Relaxed surfaces of Si3Ta2N6 (R-3m)

Miller indices refer to the conventional cell with roughly a = 2.9 Å, c = 45.5 Å. A slab's termination, or an adsorbate's site, needn't be the most stable one. Unless it was free, the lattice is the bulk crystal's, which may come from another functional.

A (0001) slab (6 N, 3 Si and 2 Ta atoms), relaxed in r2SCAN:
11
Lattice="2.893 0 0 -1.4465 2.5054 0 0 0 27.1818" pbc="T T F"
N 0 0 7.449
Si 1.446 0.835 7.943
N 1.446 0.835 9.678
Ta 0 1.67 10.951
N 1.446 0.835 12.593
Si 0 0 13.591
N 0 1.67 14.588
Ta 1.446 0.835 16.231
N 0 1.67 17.504
Si 0 1.67 19.239
N 0 0 19.733
